Relaxed crystal structures

K2Zn(SO4)2·6H2O (P21/c), relaxed in r2SCAN:
{"group": "P2_1/c", "cell": {"a": 6.159, "b": 12.108, "c": 8.955, "beta": 104.4}, "sites": [["K", "4e", 0.3443, 0.1575, 0.6344], ["Zn", "2a", 0, 0, 0], ["H", "4e", -0.0026, 0.1915, 0.8562], ["H", "4e", 0.074, 0.6011, 0.7719], ["H", "4e", 0.0922, 0.1242, 0.2541], ["H", "4e", 0.3209, 0.0874, 0.2201], ["H", "4e", 0.3296, 0.6451, 0.5274], ["H", "4e", 0.3382, 0.5589, 0.398], ["S", "4e", 0.277, 0.6331, 0.0875], ["O", "4e", 0.0342, 0.1168, 0.8274], ["O", "4e", 0.0536, 0.6702, 0.1038], ["O", "4e", 0.1688, 0.1136, 0.1716], ["O", "4e", 0.2536, 0.5723, 0.9415], ["O", "4e", 0.2994, 0.5673, 0.4973], ["O", "4e", 0.3832, 0.5591, 0.2176], ["O", "4e", 0.4252, 0.7305, 0.0913]]}

ZnSO4·H2O (C2/c), relaxed in r2SCAN:
{"group": "C2/c", "cell": {"a": 6.822, "b": 7.714, "c": 7.597, "beta": 117.62}, "sites": [["Zn", "4b", 0, 0.5, 0], ["S", "4e", 0, 0.1603, 0.25], ["O", "8f", 0.1711, 0.0516, 0.4032], ["O", "8f", 0.1067, 0.2728, 0.1591], ["O", "4e", 0, 0.6336, 0.25], ["H", "8f", 0.1322, 0.7083, 0.2944]]}

Mg14ZnO15 (I4/m), relaxed in r2SCAN:
{"group": "I4/m", "cell": {"a": 6.655, "c": 12.627}, "sites": [["Zn", "2a", 0, 0, 0], ["Mg", "8h", 0.398, 0.2, 0], ["Mg", "4e", 0, 0, 0.3343], ["Mg", "16i", 0.4001, 0.2001, 0.3333], ["O", "2b", 0, 0, 0.5], ["O", "8h", 0.3034, 0.8989, 0], ["O", "4e", 0, 0, 0.1688], ["O", "16i", 0.3003, 0.8994, 0.3335]]}

MgZnAl4O8 (F-43m), relaxed in r2SCAN:
{"group": "F-43m", "cell": {"a": 8.082}, "sites": [["Zn", "4a", 0, 0, 0], ["Mg", "4c", 0.25, 0.25, 0.25], ["Al", "16e", 0.6244, 0.6244, 0.6244], ["O", "16e", 0.3887, 0.3887, 0.3887], ["O", "16e", 0.8609, 0.8609, 0.8609]]}

MgZnAl4O8 (R-3m), relaxed in r2SCAN:
{"group": "R-3m", "cell": {"a": 5.715, "c": 27.986}, "sites": [["Zn", "6c", 0, 0, 0.3127], ["Mg", "6c", 0, 0, 0.1878], ["Al", "3a", 0, 0, 0], ["Al", "3b", 0, 0, 0.5], ["Al", "18h", 0.1669, 0.8331, 0.0835], ["O", "6c", 0, 0, 0.3821], ["O", "6c", 0, 0, 0.1183], ["O", "18h", 0.8521, 0.1479, 0.0441], ["O", "18h", 0.1849, 0.8151, 0.2106]]}

MgZn2Al6O12 (P-3m1), relaxed in r2SCAN:
{"group": "P-3m1", "cell": {"a": 5.714, "c": 13.993}, "sites": [["Mg", "2d", "1/3", "2/3", 0.0423], ["Zn", "2d", "1/3", "2/3", 0.2921], ["Zn", "2c", 0, 0, 0.375], ["Al", "1a", 0, 0, 0], ["Al", "6i", 0.8336, 0.1664, 0.1664], ["Al", "2d", "1/3", "2/3", 0.6669], ["Al", "3f", 0.5, 0, 0.5], ["O", "6i", 0.1484, 0.8516, 0.0878], ["O", "2d", "1/3", "2/3", 0.9033], ["O", "6i", 0.8144, 0.1856, 0.4213], ["O", "6i", 0.5187, 0.4813, 0.2452], ["O", "2d", "1/3", "2/3", 0.4309], ["O", "2c", 0, 0, 0.236]]}

MgZnAl4O8 (R-3m), relaxed in r2SCAN:
{"group": "R-3m", "cell": {"a": 5.715, "c": 55.979}, "sites": [["Zn", "6c", 0, 0, 0.0312], ["Zn", "6c", 0, 0, 0.2814], ["Mg", "6c", 0, 0, 0.2189], ["Mg", "6c", 0, 0, 0.4688], ["Al", "9e", 0.5, 0, 0], ["Al", "9d", 0.5, 0, 0.5], ["Al", "18h", 0.1663, 0.8337, 0.0834], ["Al", "6c", 0, 0, 0.375], ["Al", "6c", 0, 0, 0.125], ["O", "6c", 0, 0, 0.3161], ["O", "6c", 0, 0, 0.066], ["O", "6c", 0, 0, 0.4341], ["O", "6c", 0, 0, 0.1842], ["O", "18h", 0.1855, 0.8145, 0.0197], ["O", "18h", 0.4813, 0.5187, 0.0637], ["O", "18h", 0.8517, 0.1483, 0.1031], ["O", "18h", 0.1486, 0.8514, 0.147]]}

MgZnAl4O8 (R3m), relaxed in r2SCAN:
{"group": "R3m", "cell": {"a": 5.687, "c": 14.047}, "sites": [["Zn", "3a", 0, 0, 0.125], ["Al", "3a", 0, 0, 0.8829], ["Mg", "3a", 0, 0, 0.5021], ["Al", "9b", 0.4965, 0.5035, 0.0039], ["O", "3a", 0, 0, 0.2639], ["O", "9b", 0.1811, 0.8189, 0.0756], ["O", "3a", 0, 0, 0.7485], ["O", "9b", 0.8268, 0.1732, 0.9275]]}

MgZnAl4O8 (Pmma), relaxed in r2SCAN:
{"group": "Pmma", "cell": {"a": 5.716, "b": 5.713, "c": 8.082}, "sites": [["Zn", "2e", 0.25, 0, 0.124], ["Mg", "2f", 0.25, 0.5, 0.3736], ["Al", "2c", 0, 0, 0.5], ["Al", "2b", 0, 0.5, 0], ["Al", "4k", 0.25, 0.2506, 0.75], ["O", "4i", 0.9721, 0, 0.2638], ["O", "4k", 0.25, 0.2783, 0.9862], ["O", "4j", 0.9723, 0.5, 0.2359], ["O", "4k", 0.25, 0.223, 0.5139]]}
